Relaxed structures from a DFT study of interstitial H in amorphous In-Ga-Zn oxide (In:Ga:Zn = 3:1:1)

They can include metastable forms and reference structures, such as a clean host or a free molecule. Learned potentials proposed many of the starting structures, and made any amorphous part.

A periodic cell (Ga14HIn42O98Zn14, charge +1), relaxed in r2SCAN:
169
Lattice="12.9995 0 0 0 12.9995 0 0 0 12.9995" pbc="T T T"
O 5.018 5.56 0.137
O 2.387 2.442 0.178
O 12.468 2.358 0.158
In 0.793 4.052 0.359
In 1.682 11.332 0.419
In 9.002 4.623 0.613
O 8.968 12.43 0.621
O 9.731 2.631 0.692
O 8.106 6.731 0.726
O 8.653 9.471 0.702
In 12.72 8.87 0.821
Zn 3.761 1.179 0.924
In 5.537 3.843 1.115
O 3.564 10.411 1.069
O 11.353 10.768 1.107
Ga 5.23 11.262 1.124
Zn 6.929 8.558 1.212
O 2.418 4.854 1.35
O 0.233 6.907 1.402
O 10.912 7.909 1.566
O 0.962 0.031 1.739
Zn 4.881 6.713 1.738
O 3.093 7.739 1.821
O 4.828 12.877 1.819
In 11.388 2.418 1.921
O 7.401 4.136 1.93
O 0.864 10.193 2.023
O 12.475 4.399 2.079
Ga 1.824 6.405 2.104
O 6.5 10.392 2.102
Ga 9.043 0.008 2.33
O 4.434 2.487 2.305
Ga 11.592 6.208 2.264
O 9.93 5.317 2.387
In 9.97 9.707 2.399
O 10.829 0.472 2.596
In 12.322 11.897 2.634
O 6.345 7.497 2.806
O 7.713 1.119 2.949
In 8.262 6.532 2.918
O 4.755 5.147 2.97
In 2.744 9.624 2.982
In 3.056 3.909 3.207
In 5.547 0.981 3.482
O 9.028 11.425 3.459
In 7.999 3.142 3.574
In 1.79 0.49 3.681
O 9.101 8.326 3.714
O 1.59 5.612 3.787
O 1.52 2.609 3.867
O 11.19 2.926 3.925
O 11.611 10.264 3.993
In 7.093 10.835 4.041
O 11.795 6.659 4.063
O 2.34 11.438 4.08
In 12.984 4.031 4.179
O 7.649 5.211 4.528
Zn 5.866 8.243 4.498
O 1.543 8.731 4.511
O 4.295 9.496 4.469
O 3.668 0.819 4.634
O 0.032 12.69 4.571
O 6.148 2.792 4.667
O 5.822 12.274 4.695
In 5.529 5.047 4.907
In 0.568 6.946 5.085
In 10.681 8.148 5.145
Zn 10.319 11.329 5.066
Ga 10.511 1.919 5.283
In 0.631 10.487 5.315
O 8.807 2.588 5.404
O 3.597 4.142 5.423
In 3.95 11.667 5.44
O 6.875 9.501 5.556
O 5.122 6.963 5.831
O 10.258 0.129 5.873
In 3.345 8.432 6.043
O 0.091 4.87 6.125
Zn 8.789 5.019 6.099
In 3.265 2.189 6.179
Ga 6.955 2.357 6.289
O 9.408 6.938 6.314
O 9.854 9.837 6.254
O 11.924 2.23 6.445
O 12.406 8.198 6.465
In 12.778 0.304 6.64
O 2.007 6.96 6.596
Zn 8.212 8.704 6.61
O 2.535 10.363 6.62
O 1.906 0.655 6.745
O 12.464 11.239 6.892
O 7.338 0.725 7.08
O 5.128 2.204 7.218
O 7.324 3.953 7.238
In 2.704 5.093 7.176
Ga 9.084 0.229 7.313
Ga 11.947 3.941 7.256
O 10.153 4.346 7.33
H 5.542 11.311 7.463
O 4.739 11.85 7.556
O 2.308 3.174 7.985
O 4.593 5.33 8.066
In 5.659 7.088 8.075
O 7.574 7.679 8.149
In 10.921 10.414 8.057
In 0.216 7.307 8.166
O 3.965 8.399 8.218
Zn 5.597 3.807 8.419
In 9.651 6.843 8.38
O 9.317 11.778 8.411
In 5.679 0.682 8.544
O 9.582 1.456 8.641
In 2.936 10.317 8.671
O 12.749 0.657 8.781
In 1.928 1.138 8.782
In 8.777 3.383 8.786
O 1.65 5.929 8.918
O 12.414 3.695 9.021
O 9.836 8.889 8.972
O 11.582 6.53 9.179
O 1.272 8.816 9.288
O 1.955 12.026 9.41
Zn 11.452 1.87 9.487
Zn 2.75 7.449 9.537
O 6.673 2.693 9.602
O 8.964 5.287 9.593
O 3.959 0.994 9.804
In 1.359 4.118 9.914
O 6.696 12.505 9.88
O 6.668 9.602 9.992
O 11.872 10.693 9.972
Zn 0.094 12.13 9.954
Ga 8.498 9.381 10.071
In 8.809 12.817 10.195
O 5.875 6.427 10.426
O 4.095 10.638 10.507
O 1.51 2.058 10.643
In 11.321 4.949 10.611
O 10.367 3.029 10.689
O 3.445 4.349 10.711
Ga 5.869 11.088 10.676
Zn 0.069 9.256 10.766
Zn 3.296 12.371 10.803
In 7.814 5.895 11.181
O 8.316 7.93 11.229
O 8.966 10.866 11.249
O 10.665 0.269 11.269
O 3.301 7.223 11.321
Zn 6.141 8.218 11.255
In 3.554 2.411 11.363
Ga 6.871 2.518 11.442
Ga 4.391 5.744 11.437
O 0.232 4.842 11.541
O 8.203 1.305 11.558
O 11.544 8.971 12.029
In 11.094 11.266 12.025
O 0.16 12.124 12.03
Ga 9.932 1.818 12.062
O 7.496 4.113 12.132
O 10.103 5.751 12.139
O 1.379 9.418 12.372
O 5.336 2.348 12.487
O 6.247 11.284 12.511
In 0.896 1.032 12.569
O 2.85 12.897 12.554
In 9.799 7.793 12.757
In 3.331 8.656 12.796
O 5.412 8.448 12.97
Ga 8.048 11.057 12.961

A periodic cell (Ga14HIn42O98Zn14, charge +1), relaxed in HSE06:
169
Lattice="12.9995 0 0 0 12.9995 0 0 0 12.9995" pbc="T T T"
O 5.398 8.432 0.001
O 2.413 2.432 0.146
O 12.522 2.333 0.209
O 4.987 5.54 0.155
In 0.789 4.036 0.36
In 1.679 11.318 0.432
In 8.988 4.647 0.617
O 8.921 12.438 0.633
O 9.768 2.675 0.655
O 8.655 9.475 0.723
O 8.123 6.742 0.778
In 12.718 8.868 0.823
Zn 3.782 1.174 0.896
In 5.53 3.83 1.107
O 3.554 10.395 1.093
O 11.349 10.783 1.11
Ga 5.22 11.248 1.124
Zn 6.925 8.557 1.238
O 2.39 4.832 1.365
O 0.229 6.912 1.4
O 10.918 7.917 1.562
O 0.974 0.007 1.759
Zn 4.887 6.704 1.753
O 3.077 7.723 1.844
O 4.836 12.873 1.801
In 11.375 2.424 1.915
O 7.397 4.079 1.899
O 0.862 10.175 2.02
O 12.47 4.407 2.078
Ga 1.806 6.388 2.109
O 6.483 10.386 2.111
Ga 9.03 -0.001 2.336
O 4.439 2.482 2.296
Ga 11.591 6.215 2.273
O 9.929 5.325 2.386
In 9.987 9.708 2.407
O 10.814 0.477 2.576
In 12.309 11.921 2.627
O 6.35 7.486 2.831
In 8.281 6.55 2.94
O 7.695 1.102 2.956
O 4.748 5.133 2.976
In 2.715 9.61 3.001
In 3.066 3.899 3.204
In 5.531 0.967 3.471
O 9.022 11.415 3.458
In 7.955 3.124 3.562
In 1.79 0.487 3.686
O 9.142 8.322 3.721
O 1.541 2.606 3.846
O 1.583 5.61 3.79
O 11.245 2.883 3.924
O 11.623 10.312 3.978
In 7.091 10.848 4.027
O 11.803 6.7 4.055
O 2.335 11.432 4.09
In 0.009 4.015 4.152
O 7.635 5.201 4.507
Zn 5.84 8.248 4.511
O 1.509 8.744 4.546
O 4.256 9.475 4.486
O 3.657 0.815 4.639
O 0.044 12.704 4.579
O 6.135 2.773 4.664
O 5.798 12.258 4.666
In 5.525 5.057 4.895
In 0.562 6.928 5.1
Zn 10.317 11.323 5.072
In 10.678 8.121 5.175
Ga 10.509 1.911 5.273
In 0.625 10.521 5.297
O 8.808 2.588 5.363
O 3.612 4.138 5.434
In 3.948 11.657 5.434
O 6.888 9.509 5.525
O 5.117 6.952 5.837
O 10.226 0.129 5.863
O 0.056 4.848 6.08
Zn 8.784 5.012 6.084
In 3.309 8.438 6.059
In 3.283 2.191 6.182
Ga 6.957 2.345 6.274
O 9.398 6.927 6.328
O 9.879 9.823 6.265
O 11.897 2.198 6.466
O 12.387 8.123 6.496
In 12.795 0.306 6.647
O 2.018 6.929 6.584
Zn 8.206 8.726 6.614
O 2.542 10.375 6.632
O 1.902 0.694 6.756
O 12.452 11.244 6.879
O 7.345 0.731 7.082
O 5.133 2.195 7.22
O 7.33 3.937 7.214
Ga 11.941 3.928 7.229
In 2.748 5.098 7.195
Ga 9.088 0.24 7.321
O 10.15 4.316 7.302
H 5.561 11.346 7.423
O 4.762 11.882 7.517
O 2.327 3.191 7.988
O 4.616 5.345 8.087
In 5.65 7.11 8.054
O 7.556 7.685 8.138
In 10.916 10.428 8.07
In 0.207 7.288 8.192
O 3.952 8.401 8.214
Zn 5.617 3.807 8.394
In 9.649 6.867 8.381
O 9.333 11.798 8.423
In 5.685 0.68 8.542
O 9.579 1.467 8.645
In 2.92 10.321 8.673
O 12.76 0.663 8.779
In 1.933 1.149 8.784
In 8.78 3.385 8.75
O 1.65 5.93 8.918
O 12.422 3.718 8.995
O 9.816 8.905 8.971
O 11.565 6.536 9.2
O 1.262 8.807 9.291
Zn 11.462 1.899 9.447
O 1.951 12.036 9.401
O 8.96 5.286 9.544
O 6.694 2.714 9.594
Zn 2.743 7.454 9.554
O 3.965 1.01 9.801
In 1.353 4.122 9.908
O 6.707 12.509 9.874
O 6.681 9.593 10.03
O 11.877 10.697 9.974
Zn 0.092 12.146 9.963
Ga 8.505 9.378 10.108
In 8.814 12.817 10.209
O 5.886 6.424 10.454
O 4.113 10.678 10.45
O 1.519 2.064 10.633
In 11.322 4.955 10.616
O 10.399 3.037 10.68
O 3.429 4.37 10.721
Ga 5.882 11.091 10.669
Zn 0.071 9.264 10.781
Zn 3.292 12.386 10.792
In 7.837 5.889 11.13
O 8.325 7.918 11.248
O 10.648 0.257 11.291
In 3.562 2.437 11.34
O 3.326 7.243 11.33
Zn 6.139 8.207 11.286
O 8.97 10.867 11.264
Ga 6.886 2.545 11.43
Ga 4.397 5.75 11.448
O 8.21 1.327 11.54
O 0.223 4.813 11.541
Ga 9.934 1.833 12.04
O 11.54 8.982 12.046
In 11.102 11.267 12.032
O 0.163 12.128 12.041
O 7.512 4.14 12.113
O 10.075 5.761 12.118
O 1.387 9.412 12.387
O 5.343 2.373 12.457
O 6.241 11.261 12.511
In 0.925 1.022 12.57
O 2.841 12.865 12.557
In 9.79 7.79 12.78
In 3.319 8.629 12.842
Ga 8.042 11.05 12.972

A periodic cell (Ga14HIn42O98Zn14, charge -1), relaxed in r2SCAN:
169
Lattice="12.9995 0 0 0 12.9995 0 0 0 12.9995" pbc="T T T"
Ga 8.084 11.053 0.074
O 12.52 2.367 0.178
O 2.435 2.466 0.161
O 5.081 5.559 0.18
In 0.844 4.076 0.362
In 1.724 11.354 0.399
O 8.113 6.685 0.464
In 9.119 4.607 0.557
O 9.782 2.603 0.746
O 8.704 9.399 0.652
O 9.07 12.421 0.662
In 12.78 8.903 0.836
Zn 3.81 1.208 0.925
Zn 6.901 8.481 0.912
O 3.618 10.429 1.048
In 5.677 3.832 1.109
O 11.399 10.78 1.129
Ga 5.271 11.304 1.089
O 2.464 4.871 1.377
O 0.296 6.946 1.43
O 10.976 7.929 1.555
O 1.013 0.036 1.757
Zn 4.862 6.635 1.817
O 4.828 12.878 1.849
In 11.467 2.426 1.95
O 3.161 7.738 1.873
O 7.51 4.226 1.979
O 0.926 10.231 2.03
O 6.622 10.43 1.958
O 12.513 4.427 2.076
Ga 1.867 6.418 2.138
Ga 11.628 6.228 2.244
O 4.523 2.493 2.29
Ga 9.102 0.026 2.362
O 9.95 5.373 2.355
In 10.003 9.673 2.399
O 6.422 7.517 2.614
O 10.881 0.5 2.665
In 12.371 11.903 2.661
O 7.763 1.161 2.929
In 8.254 6.483 2.873
O 4.833 5.08 2.988
In 2.799 9.708 2.956
In 3.101 3.876 3.201
O 9.056 11.414 3.445
In 5.6 0.99 3.489
In 8.086 3.174 3.61
In 1.833 0.503 3.717
O 9.195 8.225 3.681
O 1.488 2.622 3.756
O 1.639 5.619 3.816
O 11.194 2.991 3.933
O 11.666 10.288 3.983
In 7.087 10.796 3.963
O 11.857 6.609 4.075
In 0.009 4.088 4.19
O 2.401 11.459 4.163
O 4.418 9.531 4.284
Zn 5.934 8.177 4.382
O 1.601 8.739 4.458
O 3.721 0.866 4.635
O 7.728 5.215 4.561
O 0.071 12.712 4.584
O 6.218 2.791 4.693
O 5.88 12.268 4.662
In 5.578 4.937 4.944
In 0.633 6.967 5.111
Zn 10.344 11.319 5.05
In 10.673 8.061 5.204
Ga 10.563 1.92 5.271
O 8.853 2.544 5.426
O 3.584 4.081 5.397
O 7.043 9.368 5.38
In 0.687 10.475 5.366
In 4.03 11.689 5.518
O 5.145 6.865 5.6
In 3.405 8.469 5.842
O 10.327 0.132 5.883
In 3.343 2.171 6.24
O 0.116 4.888 6.172
Zn 8.793 5.109 6.211
O 9.898 9.834 6.22
Ga 7.02 2.371 6.338
O 11.963 2.256 6.437
O 12.453 8.179 6.449
O 9.471 6.949 6.506
In 12.787 0.313 6.646
O 2.143 7 6.575
O 2.518 10.25 6.646
O 1.902 0.685 6.719
Zn 8.238 8.728 6.704
O 12.496 11.246 6.905
O 7.383 0.706 7.048
H 4.856 8.922 6.959
O 7.368 3.978 7.247
In 2.708 5.092 7.152
Ga 9.137 0.286 7.319
O 5.202 2.208 7.258
Ga 11.939 3.948 7.286
O 10.151 4.335 7.419
O 4.536 11.899 7.546
In 5.475 7.251 7.838
O 4.65 5.35 7.892
O 2.361 3.159 8.001
In 10.931 10.449 8.041
O 7.441 7.619 8.107
In 0.118 7.244 8.192
In 5.635 0.469 8.377
O 9.387 11.848 8.416
Zn 5.645 3.873 8.46
In 3.323 10.407 8.591
O 9.607 1.511 8.664
In 9.472 6.897 8.653
O 12.784 0.626 8.79
In 1.984 1.062 8.775
O 9.7 9.006 8.841
In 8.782 3.45 8.9
O 1.617 5.89 8.879
O 12.441 3.677 9.035
O 4.098 8.387 9.151
O 11.49 6.54 9.266
O 1.106 8.682 9.338
O 2.025 11.952 9.407
Zn 11.491 1.86 9.507
O 6.754 2.846 9.652
O 4.008 0.989 9.776
Zn 2.528 7.412 9.804
In 1.41 4.059 9.879
O 8.873 5.292 9.857
Zn 0.174 12.043 9.916
O 6.771 12.623 9.871
O 11.839 10.717 9.985
O 6.783 9.679 10.071
Ga 8.572 9.43 10.199
In 8.864 12.87 10.2
O 5.719 6.398 10.479
O 4.27 10.768 10.536
O 1.553 2.003 10.63
O 10.432 3.038 10.742
O 3.489 4.306 10.676
In 11.384 4.948 10.677
Zn 5.45 8.381 10.664
Ga 6.031 11.2 10.726
Zn 0.016 9.223 10.763
Zn 3.332 12.393 10.808
O 8.737 7.779 10.988
O 10.722 0.304 11.285
In 3.612 2.379 11.339
O 9.016 10.926 11.315
In 7.543 6.058 11.373
Ga 6.922 2.551 11.452
O 0.34 4.802 11.517
Ga 4.309 5.713 11.528
O 8.257 1.339 11.594
O 3.009 7.005 11.614
O 0.203 12.139 12.025
Ga 9.989 1.826 12.101
O 11.592 9.014 12.057
In 11.127 11.31 12.055
O 7.497 4.128 12.232
O 10.556 5.695 12.437
O 1.422 9.444 12.393
O 5.38 2.337 12.493
O 6.342 11.46 12.539
In 0.94 1.05 12.556
O 5.418 8.55 12.632
O 2.895 12.924 12.561
In 9.94 7.726 12.7
In 3.344 8.619 12.853

A periodic cell (Ga14HIn42O98Zn14, charge -1), relaxed in HSE06:
169
Lattice="12.9995 0 0 0 12.9995 0 0 0 12.9995" pbc="T T T"
O 2.458 2.461 0.132
Ga 8.113 11.056 0.057
O 12.569 2.343 0.224
O 5.034 5.537 0.192
In 0.845 4.056 0.365
In 1.712 11.351 0.42
O 8.11 6.686 0.466
In 9.106 4.618 0.558
O 9.815 2.633 0.717
O 8.694 9.412 0.68
O 9.04 12.44 0.673
In 12.765 8.91 0.845
Zn 3.843 1.207 0.89
Zn 6.876 8.504 0.941
In 5.671 3.828 1.095
O 3.595 10.426 1.069
O 11.395 10.798 1.114
Ga 5.26 11.282 1.095
O 2.431 4.852 1.398
O 0.28 6.958 1.434
O 10.969 7.937 1.553
O 1.01 0.019 1.779
Zn 4.852 6.629 1.822
O 4.853 12.879 1.824
In 11.459 2.428 1.947
O 3.133 7.721 1.878
O 7.503 4.183 1.952
O 0.917 10.221 2.036
O 6.557 10.379 1.996
O 12.506 4.434 2.074
Ga 1.839 6.404 2.142
O 4.529 2.493 2.279
O 9.944 5.386 2.344
Ga 11.624 6.239 2.256
Ga 9.087 0.016 2.374
In 10.015 9.675 2.417
O 6.426 7.486 2.626
O 10.865 0.505 2.665
In 12.352 11.919 2.652
O 7.746 1.149 2.931
In 8.267 6.495 2.877
O 4.823 5.07 2.991
In 2.77 9.689 2.969
In 3.111 3.871 3.202
O 9.024 11.404 3.443
In 5.589 0.982 3.47
In 8.053 3.156 3.593
In 1.838 0.505 3.709
O 9.222 8.211 3.691
O 1.513 2.621 3.752
O 1.622 5.626 3.821
O 11.254 2.952 3.935
O 11.632 10.338 3.937
In 7.068 10.798 3.956
O 11.861 6.639 4.075
In 0.033 4.082 4.168
O 2.434 11.469 4.155
O 4.377 9.461 4.274
Zn 5.917 8.159 4.391
O 7.738 5.19 4.527
O 1.548 8.782 4.507
O 3.714 0.875 4.635
O 5.854 12.261 4.636
O 0.105 12.695 4.601
O 6.211 2.778 4.686
In 5.597 4.932 4.918
In 0.627 6.965 5.134
Zn 10.324 11.3 5.053
In 10.655 8.007 5.24
Ga 10.564 1.901 5.257
O 8.857 2.535 5.383
O 3.608 4.081 5.405
O 7.04 9.372 5.356
In 0.727 10.551 5.357
In 4.028 11.73 5.523
O 5.21 6.826 5.635
O 10.299 0.121 5.869
In 3.385 8.496 5.864
O 0.082 4.856 6.136
In 3.355 2.181 6.239
Zn 8.794 5.08 6.193
O 9.921 9.806 6.233
Ga 7.027 2.357 6.318
O 11.935 2.21 6.46
O 9.427 6.927 6.526
O 2.194 6.97 6.52
O 12.409 8.063 6.498
In 12.809 0.311 6.66
O 1.913 0.71 6.733
Zn 8.222 8.748 6.696
O 2.554 10.303 6.651
H 4.859 8.922 6.931
O 12.495 11.243 6.892
O 7.392 0.709 7.05
O 7.372 3.958 7.223
In 2.76 5.102 7.163
Ga 9.143 0.286 7.321
O 5.209 2.201 7.251
Ga 11.936 3.922 7.265
O 10.149 4.294 7.399
O 4.576 11.939 7.531
In 5.487 7.265 7.826
O 2.387 3.174 7.998
O 4.658 5.379 7.962
In 10.94 10.449 8.05
O 7.428 7.687 8.132
In 0.051 7.187 8.245
In 5.658 0.495 8.396
Zn 5.668 3.873 8.43
O 9.411 11.855 8.42
In 3.401 10.464 8.575
O 9.604 1.51 8.668
In 9.436 6.908 8.663
O 12.808 0.625 8.79
In 2.001 1.076 8.778
O 1.611 5.889 8.85
In 8.782 3.45 8.878
O 9.733 9.005 8.869
O 12.456 3.677 9.014
O 4.105 8.43 9.128
O 11.432 6.491 9.293
O 1.035 8.623 9.35
O 2.055 11.966 9.394
Zn 11.5 1.873 9.475
O 6.765 2.841 9.639
O 4.02 1.012 9.783
O 8.794 5.294 9.805
Zn 2.528 7.444 9.769
In 1.41 4.07 9.864
Zn 0.202 12.044 9.914
O 6.799 12.627 9.867
O 11.859 10.727 9.987
O 6.801 9.686 10.115
Ga 8.585 9.424 10.208
In 8.883 12.874 10.2
O 5.724 6.426 10.522
O 4.308 10.817 10.511
O 1.567 2.014 10.619
O 10.445 3.041 10.729
O 3.466 4.334 10.688
In 11.392 4.93 10.701
Zn 5.438 8.401 10.681
Ga 6.063 11.217 10.743
Zn 0.004 9.216 10.786
Zn 3.339 12.415 10.813
O 8.744 7.778 11.001
O 10.713 0.3 11.298
In 3.619 2.416 11.319
O 9.037 10.928 11.316
Ga 6.932 2.568 11.439
In 7.553 6.063 11.368
O 0.339 4.768 11.519
Ga 4.301 5.738 11.53
O 8.262 1.352 11.577
O 3.021 7.046 11.584
In 11.151 11.313 12.045
O 0.217 12.151 12.027
Ga 9.983 1.833 12.084
O 11.577 9.018 12.075
O 7.504 4.142 12.218
O 10.517 5.698 12.414
O 1.41 9.45 12.414
In 0.97 1.049 12.541
O 5.384 2.355 12.469
O 6.358 11.44 12.559
O 2.884 12.903 12.573
In 9.927 7.727 12.716
O 5.379 8.561 12.659
In 3.316 8.612 12.881

A periodic cell (Ga14In42O98Zn14), relaxed in r2SCAN:
168
Lattice="12.9995 0 0 0 12.9995 0 0 0 12.9995" pbc="T T T"
Ga 8.083 11.043 0.045
O 12.513 2.347 0.188
O 2.444 2.448 0.157
O 5.031 5.561 0.182
In 0.841 4.047 0.39
O 8.077 6.674 0.419
In 1.726 11.333 0.399
In 9.089 4.623 0.569
O 8.674 9.389 0.643
O 9.756 2.621 0.727
O 9.018 12.428 0.662
In 12.764 8.89 0.845
Zn 3.831 1.224 0.914
Zn 6.873 8.478 0.916
In 5.739 3.808 0.984
O 3.62 10.412 1.066
O 11.371 10.769 1.117
Ga 5.267 11.303 1.121
O 2.456 4.874 1.387
O 0.271 6.944 1.457
O 10.944 7.921 1.554
O 1.001 0.012 1.733
In 11.43 2.438 1.947
Zn 4.841 6.591 1.868
O 3.142 7.726 1.867
O 4.807 12.886 1.854
O 7.469 4.299 2.008
O 0.91 10.22 2.027
O 6.582 10.396 2.006
O 12.481 4.431 2.073
Ga 1.842 6.409 2.162
O 4.596 2.552 2.251
Ga 11.594 6.221 2.255
Ga 9.064 0.044 2.355
O 9.901 5.383 2.38
In 9.973 9.668 2.385
O 10.848 0.506 2.643
O 6.392 7.526 2.636
In 12.336 11.914 2.633
O 7.735 1.194 2.926
In 8.202 6.473 2.924
In 2.778 9.678 2.953
In 3.138 3.864 3.186
O 4.754 5.198 3.192
O 9.049 11.422 3.437
In 5.591 0.994 3.489
In 7.973 3.213 3.639
In 1.822 0.48 3.687
O 1.505 2.6 3.673
O 9.131 8.251 3.687
O 1.598 5.614 3.834
O 11.232 2.973 3.943
O 11.664 10.292 3.974
In 7.113 10.786 3.994
O 11.786 6.619 4.085
In 0.045 4.043 4.174
O 2.371 11.426 4.167
Zn 5.935 8.205 4.397
O 1.557 8.695 4.441
O 4.375 9.502 4.35
O 3.705 0.84 4.597
O 7.6 5.261 4.644
O 5.874 12.254 4.645
O 0.053 12.717 4.558
O 6.16 2.785 4.74
Zn 10.339 11.327 5.033
In 0.552 6.941 5.116
In 5.463 4.989 5.153
In 10.625 8.066 5.205
Ga 10.545 1.925 5.264
In 0.65 10.459 5.305
O 8.841 2.576 5.408
O 3.489 4.021 5.398
O 6.986 9.397 5.465
In 4.039 11.627 5.479
O 5.077 7.069 5.792
In 3.32 8.363 5.806
O 10.322 0.132 5.87
In 3.343 2.104 6.233
O 0.147 4.836 6.181
Zn 8.768 5.091 6.228
O 9.883 9.847 6.204
Ga 7.022 2.333 6.34
O 11.93 2.238 6.461
O 9.442 6.942 6.508
O 12.406 8.157 6.476
In 12.777 0.3 6.629
O 2.064 6.948 6.592
O 2.582 10.139 6.621
O 1.896 0.639 6.716
Zn 8.23 8.733 6.742
O 12.526 11.224 6.889
O 7.397 0.668 7.041
In 2.578 5.005 7.111
Ga 9.153 0.263 7.322
O 5.19 2.109 7.253
O 7.36 3.933 7.27
Ga 11.932 3.93 7.294
O 10.151 4.356 7.44
O 4.534 11.83 7.514
O 4.691 5.144 7.622
O 2.357 3.103 8.028
In 5.582 6.973 7.99
In 10.95 10.421 8.022
O 7.466 7.593 8.149
In 0.13 7.244 8.209
In 5.64 0.378 8.356
O 9.413 11.83 8.419
Zn 5.596 3.716 8.457
In 3.27 10.406 8.566
O 9.608 1.496 8.665
In 9.508 6.863 8.656
O 12.778 0.606 8.781
In 1.974 1.028 8.776
O 4.165 8.352 8.797
O 9.68 8.992 8.794
In 8.781 3.429 8.905
O 1.64 5.862 8.885
O 12.448 3.671 9.044
O 11.514 6.532 9.299
O 1.166 8.7 9.309
O 2.011 11.922 9.409
Zn 11.492 1.848 9.499
O 6.755 2.799 9.654
Zn 2.608 7.428 9.652
O 4.005 0.918 9.766
In 1.413 4.033 9.897
O 8.847 5.27 9.861
Zn 0.152 12.038 9.917
O 6.763 12.579 9.882
O 11.86 10.668 9.966
O 6.773 9.652 10.056
Ga 8.568 9.408 10.171
In 8.868 12.846 10.197
O 5.707 6.379 10.378
O 4.251 10.656 10.513
O 1.55 1.975 10.634
Zn 5.414 8.385 10.621
O 10.437 3.025 10.739
O 3.528 4.274 10.651
In 11.405 4.927 10.704
Ga 6.011 11.158 10.735
Zn 0.074 9.212 10.771
Zn 3.331 12.321 10.81
O 8.754 7.762 10.961
O 10.725 0.279 11.288
In 3.604 2.326 11.314
O 9.015 10.9 11.3
Ga 6.919 2.499 11.441
In 7.537 6.056 11.356
O 0.363 4.789 11.539
Ga 4.307 5.699 11.503
O 3.132 7.099 11.453
O 8.271 1.319 11.585
O 11.61 8.991 12.048
In 11.139 11.272 12.03
O 0.206 12.114 12.014
Ga 10.001 1.811 12.099
O 7.41 4.106 12.261
O 10.54 5.682 12.444
O 1.431 9.416 12.397
O 5.371 2.265 12.463
O 6.318 11.419 12.547
O 2.903 12.897 12.548
In 0.938 1.026 12.57
O 5.422 8.516 12.595
In 9.929 7.721 12.69
In 3.356 8.607 12.857
